Relaxed structures from a DFT study of these cases:
- N on O's site with added F near the interface of amorphous SiO2 on amorphous InGaZnO4 (model 2)
- N on O's site near the interface of amorphous SiO2 on amorphous InGaZnO4 (model 2)

They can include metastable forms and reference structures, such as a clean host or a free molecule. Learned potentials proposed many of the starting structures, and made any amorphous part.

A periodic cell (FGa20In20NO149Si35Zn20, charge +1, net moment 1 μB), relaxed in r2SCAN:
246
Lattice="11 0 0 0 11 0 0 0 26.7144" pbc="T T T"
In 8.416 5.838 0.017
In 0.004 9.127 0.041
Zn 9.055 1.252 0.215
O 7.014 1.525 0.172
O 3.558 9.115 0.152
Zn 10.801 3.59 0.513
O 7.261 4.02 0.501
O 6.735 6.955 0.714
Zn 5.905 0.205 0.9
O 6.827 9.539 0.865
O 9.755 10.648 1.004
Ga 2.565 10.578 1.095
Zn 2.679 7.621 1.205
O 9.752 7.938 1.28
O 3.985 6.293 1.621
Zn 2.458 2.563 1.672
O 4.252 0.151 1.752
O 9.626 2.523 1.772
O 1.462 9.238 1.799
O 1.133 4.125 1.888
O 9.121 5.424 2.01
O 1.654 0.908 2.167
Zn 10.748 6.674 2.274
In 8.496 9.331 2.254
Zn 10.596 0.782 2.434
In 7.925 3.514 2.517
In 5.737 6.717 2.546
O 1.522 6.887 2.92
O 3.577 3.354 2.961
In 2.868 5.276 3.088
O 6.675 2.102 3.394
O 7.479 7.722 3.41
Ga 4.596 10.334 3.402
In 0.094 3.622 3.585
O 6.808 5.133 3.597
Ga 1.682 8.664 3.61
O 3.598 8.806 3.648
O 8.94 10.893 3.579
Ga 8.529 6.087 3.738
O 6.391 10.264 3.725
Zn 4.864 2.427 3.996
O 0.129 1.705 4.235
Zn 1.914 0.9 4.28
O 9.227 4.163 4.269
O 4.48 6.27 4.349
O 10.086 6.881 4.32
O 3.877 0.669 4.471
Ga 7.378 0.744 4.457
O 0.943 10.071 4.61
O 1.571 4.655 4.966
Zn 10.106 0.135 5.147
Zn 6.942 8.746 5.063
Ga 5.792 5.176 5.282
Ga 3.781 7.723 5.389
O 1.87 7.859 5.476
O 4.635 3.674 5.601
O 8.661 1.398 5.753
In 0.368 6.37 5.874
O 5.095 9.002 5.92
Ga 2.794 3.654 6.055
O 6.731 6.724 6.06
O 6.211 0.981 6.15
O 2.251 1.882 6.19
In 9.128 3.341 6.204
O 8.309 9.599 6.163
In 4.378 0.014 6.429
O 7.157 4.201 6.37
Ga 1.111 9.531 6.457
O 10.992 0.018 6.911
O 9.637 5.365 6.895
O 4.103 6.639 6.943
Zn 6.147 2.728 7.155
O 2.733 9.905 7.223
Zn 7.876 0.327 7.303
Ga 7.837 5.827 7.257
Ga 0.823 1.575 7.372
Zn 5.663 7.739 7.43
O 10.912 8.404 7.496
O 10.691 3.025 7.602
Ga 9.073 8.817 7.62
O 2.8 4.061 7.847
O 1.275 6.184 7.817
Ga 3.074 5.896 8.236
Zn 10.982 4.767 8.412
O 8.27 7.345 8.358
O 4.498 0.611 8.474
O 7.631 1.875 8.537
Zn 3.408 2.408 8.772
O 5.335 3.172 8.882
O 8.332 10.014 8.87
O 1.685 1.398 8.993
O 7.236 5.199 8.968
O 5.433 8.708 8.991
In 3.589 9.706 9.112
Ga 0.647 7.63 9.151
O 2.52 7.777 9.57
O 10.553 6.23 9.696
Ga 5.68 4.699 9.844
O 4.169 5.788 9.771
Ga 8.72 5.981 9.844
In 5.907 1.288 9.91
Ga 8.669 2.522 9.938
O 10.055 1.333 10.051
Zn 9.679 10.458 10.196
In 6.987 8.854 10.341
Ga 0.761 1.788 10.476
O 9.203 4.188 10.516
O 0.044 9.015 10.467
N 3.519 2.679 10.741
F 0.954 3.682 10.926
O 3.257 10.519 10.949
Ga 3.69 7.115 11.098
O 8.064 7.082 11.173
O 6.011 10.579 11.206
O 7.487 1.99 11.281
O 4.55 2.164 11.389
O 5.998 4.771 11.668
O 8.563 9.725 11.688
Ga 2.739 4.007 11.757
O 5.366 7.863 11.777
In 1.473 9.931 11.757
O 0.907 1.02 12.098
Zn 10.096 4.669 12.175
O 2.983 5.738 12.265
In 9.672 8.064 12.343
O 2.779 8.257 12.346
In 7.399 0.295 12.644
Zn 6.915 3.362 12.608
O 10.81 6.366 12.616
In 4.38 9.771 12.602
In 6.733 6.415 12.746
Zn 1.467 7.043 13.212
O 0.359 8.996 13.438
O 2.547 3.474 13.481
O 8.177 4.667 13.543
O 6.263 1.974 13.703
O 10.356 3.38 13.725
O 2.445 10.536 13.79
O 8.931 0.632 13.906
In 0.987 2.027 13.911
O 8.197 7.523 13.864
O 5.658 10.566 14.061
In 3.469 5.114 14.34
O 5.301 6.242 14.375
Si 1.195 9.888 14.554
Si 9.17 3.996 14.688
Si 5.623 1.028 14.829
O 0.175 0.085 15.014
O 2.159 6.552 15.11
Si 9.53 10.937 15.191
O 4.141 1.485 15.287
Si 8.194 8.063 15.395
O 9.072 9.406 15.379
O 8.277 2.97 15.552
O 4.064 8.238 15.634
Si 5.337 7.245 15.693
O 1.657 2.459 15.753
O 9.871 4.965 15.803
O 6.619 8.189 15.775
O 1.522 9 15.851
Si 2.562 7.8 16.099
O 6.579 1.041 16.153
Si 3.175 2.409 16.177
O 3.914 3.976 16.165
O 9.182 0.707 16.56
Si 7.966 1.766 16.587
O 8.805 7.15 16.552
O 5.168 6.198 16.919
Si 9.411 5.782 17.134
Si 4.697 4.743 17.44
O 3.192 1.981 17.716
O 2.607 7.509 17.667
O 5.941 3.867 17.893
O 8.29 4.973 17.962
O 7.948 2.328 18.096
O 10.571 6.181 18.184
O 0.757 0.812 18.415
Si 7.416 3.768 18.571
O 3.658 4.885 18.638
Si 2.02 1.802 18.812
Si 2.594 7.949 19.228
O 1.401 3.229 19.251
O 9.861 9.806 19.261
O 3.012 9.488 19.471
Si 10.858 0.076 19.565
Si 10.868 6.585 19.736
O 1.13 7.585 19.777
O 2.879 1.116 20.006
Si 3.821 5.478 20.149
O 3.646 7.069 20.062
O 7.393 3.836 20.173
O 9.939 1.168 20.357
O 9.691 7.458 20.447
O 0.164 5.195 20.534
Si 2.556 10.629 20.542
Si 9.289 9.023 20.612
O 0.959 10.515 20.626
Si 1.283 4.023 20.658
O 5.3 5.27 20.68
O 2.696 4.736 21.03
O 7.696 9.089 20.968
Si 6.515 4.488 21.368
Si 9.401 0.63 21.798
O 1 2.885 21.769
O 9.82 10.014 21.844
O 7.778 0.586 21.897
O 3.177 10.499 21.999
O 7.37 5.543 22.207
Si 7.238 10.062 22.217
O 5.871 3.315 22.262
O 5.646 9.936 22.309
O 10.05 1.556 22.949
Si 4.398 10.663 23.018
Si 0.476 2.304 23.17
O 9.651 5.044 23.346
O 8.859 7.462 23.346
O 4.856 1.167 23.366
Si 8.292 5.937 23.471
Si 5.304 2.686 23.61
O 7.828 9.771 23.71
O 1.408 1.261 24.013
O 3.96 3.436 24.177
O 0.503 3.538 24.203
O 0.969 6.077 24.244
Si 10.808 4.96 24.443
Si 8.888 8.725 24.36
O 3.909 9.989 24.393
O 6.46 2.852 24.747
O 3.232 7.415 24.811
O 10.309 9.269 24.826
O 7.572 5.671 24.864
Si 2.062 6.442 25.38
O 5.604 8.376 25.434
Si 4.024 8.721 25.373
Si 1.231 1.316 25.634
Si 3.472 3.593 25.704
O 8.191 8.203 25.766
O 2.746 5.02 25.908
O 10.256 4.984 25.991
O 10.809 1.888 26.16
O 2.408 2.407 26.236
O 1.545 10.861 26.262
Si 6.377 2.969 26.362
Si 6.767 8.298 26.519
O 1.3 7.217 26.58
O 4.771 3.249 26.666

A periodic cell (FGa20In20NO149Si35Zn20, charge +2), relaxed in r2SCAN:
246
Lattice="11 0 0 0 11 0 0 0 26.7144" pbc="T T T"
O 4.78 3.237 0.02
In 8.446 5.848 0.002
In 0.035 9.137 0.015
O 3.584 9.131 0.114
Zn 9.088 1.282 0.217
O 7.058 1.554 0.241
Zn 10.856 3.607 0.514
O 7.267 4.058 0.551
O 6.734 6.955 0.696
O 6.875 9.541 0.848
Zn 5.935 0.19 0.852
O 9.797 10.672 0.988
Ga 2.598 10.588 1.062
Zn 2.726 7.643 1.193
O 9.793 7.968 1.282
O 4.286 0.162 1.72
Zn 2.492 2.588 1.688
O 4.019 6.31 1.652
O 9.687 2.561 1.794
O 1.514 9.25 1.79
O 1.176 4.156 1.9
O 9.16 5.461 2.014
O 1.696 0.919 2.151
In 8.544 9.37 2.235
Zn 10.799 6.705 2.258
Zn 10.653 0.811 2.409
In 7.987 3.561 2.533
In 5.781 6.735 2.551
O 1.556 6.916 2.937
O 3.534 3.352 3.075
In 2.89 5.306 3.099
O 6.727 2.169 3.417
O 7.517 7.758 3.393
Ga 4.645 10.353 3.365
In 0.132 3.652 3.596
O 6.867 5.181 3.64
Ga 1.746 8.691 3.597
O 3.663 8.82 3.644
O 8.988 10.953 3.55
Ga 8.586 6.142 3.739
O 6.438 10.313 3.718
Zn 4.922 2.461 3.998
Zn 1.989 0.935 4.231
O 0.203 1.736 4.24
O 9.283 4.228 4.304
O 10.128 6.939 4.34
Ga 7.44 0.79 4.428
O 4.529 6.287 4.396
O 3.947 0.687 4.452
O 1.011 10.104 4.59
O 1.605 4.721 4.987
Zn 6.984 8.781 5.031
Zn 10.154 0.18 5.111
Ga 5.874 5.237 5.318
Ga 3.828 7.738 5.407
O 1.938 7.893 5.49
O 4.735 3.703 5.637
O 8.722 1.492 5.723
In 0.4 6.442 5.901
O 5.142 9.023 5.912
Ga 2.863 3.711 5.998
O 2.34 1.934 6.139
O 6.794 6.804 6.116
O 8.373 9.658 6.067
O 6.267 1.04 6.167
In 9.152 3.441 6.243
In 4.453 0.019 6.391
Ga 1.17 9.587 6.425
O 7.197 4.302 6.482
O 0.036 0.07 6.881
O 9.649 5.474 6.985
O 4.158 6.678 7.031
Zn 6.132 2.81 7.137
Zn 7.954 0.458 7.24
O 2.788 9.956 7.217
Ga 0.868 1.652 7.258
Ga 7.871 5.946 7.364
Zn 5.694 7.824 7.444
O 10.943 8.418 7.393
Ga 9.129 8.903 7.524
O 10.779 3.131 7.567
O 2.903 4.076 7.804
O 1.317 6.239 7.871
Ga 3.099 5.889 8.266
O 4.587 0.648 8.451
O 7.686 2.04 8.524
Zn 10.994 4.876 8.471
O 8.267 7.541 8.453
Zn 3.478 2.361 8.607
O 8.424 10.195 8.729
O 1.761 1.43 8.865
O 5.39 3.207 8.994
O 5.472 8.812 8.996
O 7.25 5.377 9.096
Ga 0.688 7.756 9.124
In 3.588 9.776 9.119
O 2.605 7.806 9.584
O 10.555 6.399 9.723
In 6.074 1.24 9.814
O 10.075 1.51 9.944
Ga 5.722 4.768 9.911
Ga 8.695 2.692 9.965
O 3.981 5.573 9.975
Ga 8.764 6.113 10.037
Zn 9.879 10.581 9.97
In 7.194 8.926 10.125
O 0.368 9.361 10.136
Ga 0.783 1.994 10.247
F 1.227 3.872 10.469
N 3.728 2.708 10.632
O 9.209 4.324 10.682
O 3.315 10.628 10.957
Ga 3.455 7.294 11.203
O 6.147 10.564 11.161
O 7.537 2.026 11.277
O 4.567 2.175 11.343
O 7.934 7.207 11.297
Ga 2.943 4.373 11.377
O 8.75 9.835 11.454
O 1.042 1.258 11.844
O 5.988 4.747 11.755
O 5.172 7.858 11.757
In 1.44 10.173 11.788
O 2.678 5.969 12.256
Zn 9.897 4.803 12.505
O 2.648 8.538 12.484
In 4.491 9.78 12.455
In 7.558 0.285 12.568
Zn 6.953 3.354 12.701
O 10.572 6.567 12.74
In 9.362 8.273 12.729
In 6.447 6.508 12.776
O 2.805 3.54 13.008
Zn 1.28 7.238 13.237
O 0.188 9.239 13.387
O 6.381 1.773 13.61
In 1.329 2.182 13.697
O 10.456 3.175 13.73
O 8.268 4.352 13.775
O 1.817 0.146 14.033
O 7.998 7.245 14.023
O 8.395 10.227 14.086
O 5.335 10.527 14.123
In 3.139 5.046 14.38
O 5.066 6.228 14.426
Si 5.441 1.028 14.712
Si 0.783 10.107 14.677
Si 9.302 3.606 14.83
O 3.978 1.705 14.931
O 1.986 6.63 15.071
O 1.923 3.313 15.386
O 10.574 10.879 15.406
Si 9.094 10.232 15.539
O 8.54 2.401 15.613
Si 8.014 7.554 15.636
O 3.93 8.297 15.64
Si 5.139 7.241 15.742
O 1.428 9.101 15.738
O 10.002 4.584 15.938
O 6.502 8.07 15.893
O 9.168 8.651 15.917
Si 3.226 2.625 16.027
Si 2.411 7.884 16.049
O 6.171 1.238 16.144
O 4.201 3.964 16.198
O 8.288 6.326 16.624
O 8.363 0.015 16.72
Si 7.688 1.47 16.661
O 4.925 6.298 17.032
Si 9.471 5.402 17.247
O 2.854 1.833 17.34
Si 4.905 4.755 17.465
O 2.377 7.573 17.61
O 6.375 4.196 17.685
O 10.53 6.285 18.099
O 7.689 2.046 18.159
O 0.598 0.774 18.342
O 8.871 4.377 18.326
Si 1.904 1.732 18.639
Si 7.524 3.572 18.65
O 3.985 4.523 18.748
O 1.38 3.173 19.144
Si 2.546 7.875 19.191
O 9.845 9.745 19.276
O 3.021 9.38 19.526
Si 10.805 0.038 19.565
O 2.894 1.039 19.711
Si 10.834 6.548 19.698
O 3.658 6.905 19.807
O 1.127 7.5 19.843
Si 3.853 5.355 20.149
O 7.183 3.687 20.197
O 9.889 1.126 20.36
O 0.09 5.105 20.413
O 9.664 7.404 20.443
Si 2.577 10.636 20.454
Si 1.229 3.955 20.564
Si 9.275 8.97 20.63
O 0.978 10.553 20.582
O 2.621 4.697 20.94
O 5.221 5.294 20.95
O 7.686 9.051 20.993
Si 6.461 4.412 21.447
O 0.976 2.823 21.696
Si 9.396 0.586 21.818
O 9.834 9.973 21.846
O 7.776 0.547 21.932
O 3.227 10.714 21.904
O 7.438 5.42 22.201
Si 7.223 10.026 22.234
O 5.865 3.212 22.333
O 5.63 9.92 22.306
O 10.068 1.518 22.951
Si 4.385 10.659 23.005
Si 0.496 2.278 23.134
O 9.713 5.034 23.331
O 8.856 7.424 23.325
Si 8.33 5.885 23.459
O 4.899 1.089 23.551
Si 5.32 2.629 23.702
O 7.823 9.726 23.722
O 1.429 1.249 24.001
O 3.977 3.405 24.232
O 0.553 3.522 24.157
O 1.022 6.055 24.26
Si 8.9 8.682 24.345
O 3.796 9.866 24.274
Si 10.859 4.939 24.432
O 6.481 2.858 24.821
O 10.322 9.231 24.806
O 7.613 5.62 24.855
O 3.311 7.323 24.865
Si 4.04 8.694 25.34
Si 2.095 6.405 25.415
O 5.641 8.445 25.409
Si 1.242 1.314 25.62
Si 3.488 3.568 25.752
O 8.218 8.151 25.761
O 2.743 4.979 25.975
O 10.291 4.969 25.978
O 10.831 1.907 26.154
O 2.428 2.374 26.26
O 1.542 10.855 26.25
Si 6.395 2.985 26.429
Si 6.79 8.299 26.504
O 1.331 7.21 26.597

A periodic cell (FGa20In20NO149Si35Zn20, net moment 2 μB), relaxed in r2SCAN:
246
Lattice="11 0 0 0 11 0 0 0 26.7144" pbc="T T T"
In 10.99 9.088 0.015
O 3.46 9.152 0.011
In 8.422 5.916 0.099
Zn 9.038 1.223 0.244
O 7.013 1.546 0.176
O 7.237 4.058 0.549
Zn 10.733 3.584 0.584
O 6.66 7.011 0.68
O 6.796 9.581 0.873
Zn 5.921 0.283 1.023
O 9.748 10.593 0.985
Ga 2.541 10.566 1.076
Zn 2.674 7.637 1.184
O 9.703 7.838 1.202
O 3.959 6.321 1.645
Zn 2.361 2.569 1.723
O 4.232 0.067 1.77
O 9.58 2.47 1.804
O 1.456 9.206 1.789
O 1.045 4.106 1.97
O 1.627 0.875 2.15
O 9.105 5.386 2.071
In 8.482 9.289 2.232
Zn 10.715 6.64 2.305
Zn 10.571 0.742 2.463
In 7.906 3.498 2.563
In 5.725 6.722 2.556
O 3.591 3.378 2.879
O 1.49 6.875 2.92
In 2.851 5.281 3.124
O 6.636 2.023 3.303
O 7.483 7.703 3.405
Ga 4.585 10.307 3.451
O 6.772 5.125 3.599
Ga 1.653 8.636 3.626
O 8.964 10.839 3.562
In 0.035 3.616 3.713
O 3.565 8.796 3.672
O 6.393 10.252 3.724
Ga 8.501 6.038 3.815
Zn 4.846 2.424 3.949
O 0.176 1.67 4.244
Zn 1.927 0.852 4.273
O 10.068 6.848 4.345
Ga 7.377 0.731 4.437
O 9.153 4.125 4.383
O 4.467 6.301 4.38
O 3.873 0.67 4.469
O 0.923 10.055 4.62
O 1.576 4.628 4.973
Zn 6.939 8.757 5.073
Zn 10.111 0.154 5.182
Ga 5.77 5.188 5.292
Ga 3.763 7.774 5.422
O 4.621 3.669 5.497
O 1.828 7.843 5.489
O 8.65 1.398 5.664
In 0.314 6.326 5.921
O 5.076 9.08 5.932
Ga 2.828 3.625 6.038
O 6.762 6.787 6.035
O 6.178 1.043 6.183
O 8.286 9.646 6.18
O 2.392 1.825 6.269
In 9.043 3.291 6.433
O 7.046 4.278 6.414
In 4.305 0.136 6.511
Ga 1.099 9.509 6.477
O 0.042 0.039 6.948
O 9.585 5.35 6.978
O 4.087 6.767 6.992
Zn 6.121 2.753 7.249
Zn 7.824 0.421 7.311
Ga 7.811 5.872 7.293
O 2.71 9.895 7.266
Ga 0.939 1.556 7.436
Zn 5.709 7.801 7.401
O 10.902 3.074 7.457
O 10.863 8.413 7.513
Ga 9.038 8.869 7.64
O 2.993 4.206 7.74
O 1.236 6.193 7.807
O 7.992 2.279 8.174
Ga 3.051 6.013 8.276
O 8.22 7.415 8.41
Zn 0.139 4.671 8.531
O 4.699 0.309 8.574
O 8.334 10.122 8.88
O 5.314 3.057 9.003
O 7.2 5.221 9.007
O 1.761 1.503 9.111
Zn 3.17 2.93 9.142
Ga 0.572 7.553 9.131
O 5.442 8.464 9.11
In 3.646 9.529 9.106
O 2.469 7.672 9.581
O 10.497 6.165 9.733
O 4.181 5.733 9.783
Ga 8.552 2.557 9.893
F 1.599 4.289 9.946
Ga 5.677 4.647 9.893
Ga 8.686 5.923 9.915
O 9.977 1.397 10.056
Zn 9.732 10.498 10.228
In 5.303 1.275 10.294
In 7.042 8.893 10.283
O 10.959 8.894 10.473
Ga 0.709 1.766 10.564
O 9.085 4.165 10.661
O 3.766 2.52 11.014
O 3.305 10.326 10.988
O 7.273 1.957 11.158
Ga 3.668 6.873 11.178
O 8.052 7.107 11.208
O 5.947 10.519 11.32
O 5.979 4.762 11.716
In 1.512 9.641 11.704
O 8.567 9.739 11.694
N 0.943 3.159 11.85
O 5.286 7.737 11.887
O 0.578 0.5 11.963
Zn 10.479 4.526 12.007
Ga 2.783 3.563 12.082
In 9.668 8.026 12.345
O 3.008 5.413 12.355
O 2.701 7.977 12.371
In 7.434 0.278 12.612
Zn 6.895 3.348 12.621
O 10.725 6.275 12.704
In 4.395 9.569 12.676
In 6.772 6.427 12.787
Zn 1.384 6.87 13.312
O 0.34 8.892 13.503
In 0.113 1.722 13.556
O 6.302 1.837 13.678
O 9.928 3.377 13.726
O 7.79 4.758 13.788
O 2.525 10.305 13.764
O 9.112 0.6 13.887
O 3.393 3.277 13.898
O 8.196 7.624 13.943
O 5.715 10.431 14.099
In 3.74 5.305 14.312
O 5.433 6.455 14.487
Si 1.241 9.787 14.552
Si 5.662 0.889 14.844
Si 8.899 4.075 14.76
O 1.628 2.533 14.87
O 0.245 0.021 15.057
O 2.249 6.531 15.149
Si 9.594 10.915 15.271
O 4.208 1.347 15.359
Si 8.2 8.096 15.489
O 9.08 9.441 15.537
Si 3.164 2.569 15.556
O 8.07 3.022 15.665
O 9.769 4.948 15.841
O 4.082 8.281 15.819
Si 5.396 7.343 15.867
O 1.516 8.953 15.902
O 6.664 8.299 15.981
O 3.992 4.041 16.106
O 6.647 0.894 16.153
Si 2.572 7.774 16.173
O 9.253 0.83 16.537
Si 7.928 1.754 16.64
O 8.797 7.144 16.627
O 2.527 2.228 17.044
O 5.218 6.209 17.016
Si 9.386 5.765 17.195
Si 4.709 4.721 17.436
O 2.546 7.43 17.731
O 5.941 3.841 17.93
O 8.304 4.935 18.057
O 0.548 0.85 18.23
O 7.902 2.264 18.166
O 10.586 6.154 18.207
Si 1.839 1.858 18.429
Si 7.402 3.728 18.63
O 3.648 4.823 18.624
O 1.307 3.194 19.181
O 9.892 9.788 19.231
Si 2.584 7.898 19.283
O 2.938 1.081 19.354
Si 10.818 0.122 19.487
O 3.041 9.429 19.481
Si 10.867 6.549 19.767
O 1.123 7.559 19.859
Si 3.803 5.399 20.141
O 3.636 6.996 20.091
O 7.381 3.786 20.233
O 9.886 1.179 20.303
Si 2.632 10.784 20.284
O 9.682 7.441 20.442
O 0.142 5.145 20.547
O 1.037 10.71 20.486
Si 1.247 3.946 20.613
Si 9.311 9.017 20.584
O 5.268 5.183 20.704
O 7.716 9.091 20.924
O 2.666 4.643 20.988
Si 6.474 4.411 21.422
O 0.998 2.802 21.727
O 3.326 10.955 21.718
O 7.768 0.577 21.832
Si 9.39 0.627 21.752
O 9.868 10.026 21.785
O 5.627 9.937 22.212
Si 7.221 10.061 22.16
O 5.823 3.208 22.273
O 7.285 5.465 22.302
O 10.024 1.545 22.912
Si 4.386 10.701 22.904
Si 0.456 2.277 23.149
O 8.766 7.453 23.33
O 9.607 5.049 23.379
O 4.951 1.073 23.546
Si 8.24 5.922 23.527
O 7.828 9.792 23.644
Si 5.314 2.636 23.674
O 1.367 1.243 24.019
O 3.723 9.833 24.09
O 3.941 3.365 24.196
O 0.466 3.525 24.157
O 0.948 6.04 24.253
Si 8.841 8.724 24.337
Si 10.774 4.937 24.466
O 6.479 2.92 24.774
O 3.251 7.331 24.787
O 10.287 9.212 24.79
O 7.569 5.704 24.948
Si 3.954 8.727 25.251
Si 2.058 6.399 25.376
O 5.559 8.516 25.382
Si 1.181 1.315 25.644
Si 3.455 3.549 25.727
O 8.119 8.279 25.744
O 2.73 4.977 25.913
O 10.232 4.959 26.014
O 10.765 1.905 26.162
O 2.375 2.381 26.246
O 1.477 10.855 26.259
Si 6.382 3.001 26.395
Si 6.697 8.367 26.5
O 1.303 7.201 26.56
O 4.762 3.225 26.675

A periodic cell (FGa20In20NO149Si35Zn20, charge -2), relaxed in r2SCAN:
246
Lattice="11 0 0 0 11 0 0 0 26.7144" pbc="T T T"
In 0.03 9.105 0.018
O 3.461 9.16 0.038
In 8.41 5.956 0.099
Zn 9.037 1.214 0.241
O 7.037 1.558 0.196
O 7.224 4.088 0.533
Zn 10.705 3.596 0.594
O 6.679 7.095 0.697
O 6.855 9.681 0.91
O 9.79 10.6 0.983
Ga 2.576 10.597 1.094
Zn 2.681 7.656 1.212
O 9.729 7.839 1.179
Zn 6.101 0.44 1.446
O 3.967 6.331 1.642
Zn 2.334 2.596 1.737
O 4.26 0.076 1.801
O 9.553 2.473 1.786
O 1.468 9.235 1.793
O 1.01 4.121 1.982
O 9.083 5.402 2.052
O 1.634 0.895 2.153
In 8.531 9.28 2.236
Zn 10.721 6.614 2.285
Zn 10.576 0.763 2.463
In 7.888 3.506 2.543
In 5.723 6.745 2.559
O 3.622 3.417 2.807
O 1.496 6.889 2.896
In 2.862 5.3 3.147
O 6.589 1.941 3.17
O 7.486 7.719 3.396
Ga 4.537 10.308 3.485
O 8.936 10.87 3.536
O 6.748 5.119 3.574
Ga 1.637 8.645 3.633
O 3.546 8.794 3.684
O 6.358 10.278 3.699
In 0.031 3.642 3.753
Ga 8.481 6.041 3.817
Zn 4.812 2.43 3.928
O 0.148 1.682 4.222
Zn 1.895 0.873 4.321
O 9.116 4.139 4.347
O 10.067 6.863 4.28
O 4.45 6.328 4.377
O 3.844 0.693 4.483
Ga 7.346 0.735 4.459
O 0.887 10.07 4.604
O 1.581 4.644 4.949
Zn 6.931 8.763 5.074
Zn 10.062 0.183 5.189
Ga 5.748 5.214 5.292
O 4.589 3.689 5.44
Ga 3.757 7.795 5.454
O 1.817 7.864 5.476
O 8.624 1.476 5.623
In 0.256 6.382 5.909
O 5.082 9.112 5.931
O 6.752 6.798 5.955
O 6.161 1.089 6.144
Ga 2.814 3.656 6.066
O 8.285 9.759 6.096
O 2.354 1.858 6.27
In 8.996 3.358 6.437
O 6.994 4.318 6.432
In 4.29 0.172 6.526
Ga 1.071 9.536 6.466
O 0.027 0.073 6.936
O 9.511 5.424 6.866
O 4.103 6.803 7.008
O 2.688 9.928 7.229
Zn 7.822 0.498 7.326
Zn 6.094 2.785 7.26
Ga 7.788 5.954 7.309
O 10.899 3.13 7.364
Zn 5.753 7.84 7.424
O 10.792 8.411 7.42
Ga 0.91 1.59 7.478
Ga 8.998 8.974 7.589
O 3.059 4.271 7.734
O 1.194 6.173 7.729
O 7.979 2.336 8.159
Ga 3.01 6.091 8.301
O 7.962 7.616 8.252
Zn 0.17 4.645 8.521
O 4.734 0.261 8.555
O 8.363 10.213 8.857
O 5.311 3.063 8.999
O 7.235 5.245 9.014
O 1.74 1.6 9.133
Ga 0.491 7.528 9.061
In 3.609 9.5 9.087
Zn 3.087 3.086 9.243
O 5.384 8.43 9.16
O 2.374 7.699 9.403
O 10.345 6.138 9.538
O 4.202 5.769 9.786
O 10.014 1.412 9.893
Ga 8.54 2.487 9.909
F 1.631 4.488 9.876
Ga 5.68 4.644 9.883
Ga 8.675 5.717 10.092
In 7.073 8.871 10.202
In 5.237 1.264 10.294
Zn 9.761 10.534 10.333
O 10.895 8.787 10.427
Ga 0.687 1.729 10.643
O 9.086 4.043 10.777
O 3.251 10.344 10.943
O 3.805 2.594 11.025
O 7.239 1.891 11.13
O 8.047 7.045 11.206
Ga 3.786 6.747 11.3
O 5.898 10.473 11.272
In 1.466 9.576 11.634
O 8.518 9.663 11.638
O 6.038 4.76 11.69
O 0.334 0.297 11.851
N 0.986 2.978 12.002
O 5.311 7.684 11.979
Zn 10.587 4.341 12.107
Ga 2.766 3.45 12.239
O 2.697 7.934 12.246
In 9.677 7.964 12.308
O 3.02 5.366 12.413
In 7.358 0.194 12.602
Zn 6.875 3.299 12.622
O 10.737 6.185 12.591
In 4.353 9.545 12.622
In 6.813 6.392 12.843
Zn 1.416 6.753 13.22
O 0.343 8.74 13.474
In 0.37 1.727 13.618
O 6.259 1.799 13.657
O 2.446 10.261 13.675
O 9.858 3.199 13.758
O 7.783 4.7 13.809
O 8.916 0.412 13.918
O 3.515 3.25 13.951
O 8.242 7.598 13.964
O 5.656 10.396 14.058
In 3.795 5.235 14.365
O 5.475 6.425 14.531
Si 1.185 9.714 14.493
Si 5.604 0.855 14.819
Si 8.887 3.975 14.767
O 0.162 10.919 14.964
O 2.276 6.528 15.103
O 1.536 2.345 15.15
O 4.155 1.27 15.341
Si 9.532 10.829 15.258
Si 3.088 2.507 15.545
Si 8.212 8.042 15.521
O 8.017 3.001 15.73
O 9.157 9.328 15.671
O 9.781 4.875 15.824
O 4.097 8.281 15.8
Si 5.414 7.347 15.88
O 1.526 8.94 15.867
O 6.673 8.322 15.969
O 6.604 0.835 16.127
O 4.013 4.078 16.142
Si 2.586 7.764 16.125
O 9.22 0.771 16.528
Si 7.885 1.68 16.633
O 8.676 6.998 16.648
O 5.24 6.251 17.069
O 2.821 2.257 17.203
Si 9.4 5.673 17.183
Si 4.726 4.742 17.445
O 2.564 7.433 17.696
O 5.975 3.889 17.955
O 8.432 4.787 18.121
O 0.646 0.884 18.233
O 7.822 2.156 18.183
O 10.6 6.169 18.163
Si 1.95 1.895 18.456
Si 7.415 3.651 18.639
O 3.686 4.848 18.66
O 1.35 3.219 19.201
Si 2.603 7.915 19.237
O 9.913 9.836 19.204
O 3.048 9.451 19.442
Si 10.868 0.158 19.455
O 2.967 1.119 19.487
Si 10.883 6.571 19.718
O 1.14 7.578 19.815
O 3.653 7.04 20.085
O 7.366 3.74 20.249
Si 3.829 5.443 20.156
O 9.936 1.213 20.282
Si 2.64 10.771 20.304
O 9.704 7.477 20.4
O 0.159 5.18 20.525
Si 9.337 9.053 20.548
O 1.043 10.69 20.487
Si 1.276 3.989 20.612
O 5.288 5.237 20.75
O 7.742 9.122 20.908
O 2.682 4.704 21.013
Si 6.487 4.416 21.423
Si 9.423 0.656 21.721
O 1.018 2.861 21.747
O 7.798 0.609 21.803
O 9.885 10.053 21.764
O 3.317 10.862 21.753
Si 7.26 10.093 22.149
O 5.667 9.953 22.232
O 5.818 3.233 22.289
O 7.333 5.454 22.296
O 10.045 1.57 22.893
Si 4.404 10.688 22.919
Si 0.471 2.309 23.153
O 8.755 7.49 23.33
O 9.647 5.106 23.387
O 4.939 1.088 23.525
Si 8.261 5.949 23.524
O 7.878 9.845 23.634
Si 5.313 2.643 23.68
O 1.375 1.268 24.022
O 3.747 9.841 24.119
O 3.946 3.375 24.21
O 0.461 3.541 24.18
O 0.995 6.048 24.266
Si 8.86 8.758 24.341
Si 10.8 4.968 24.485
O 6.486 2.906 24.776
O 3.305 7.34 24.818
O 10.321 9.21 24.787
O 7.583 5.73 24.941
Si 3.984 8.75 25.29
Si 2.1 6.413 25.394
O 5.59 8.588 25.42
Si 1.19 1.332 25.649
Si 3.47 3.554 25.744
O 8.131 8.345 25.751
O 2.761 4.991 25.934
O 10.242 4.992 26.024
O 10.769 1.91 26.164
O 2.373 2.405 26.25
O 1.509 10.877 26.262
Si 6.394 2.991 26.4
Si 6.727 8.473 26.543
O 1.329 7.217 26.562
O 4.775 3.216 26.678
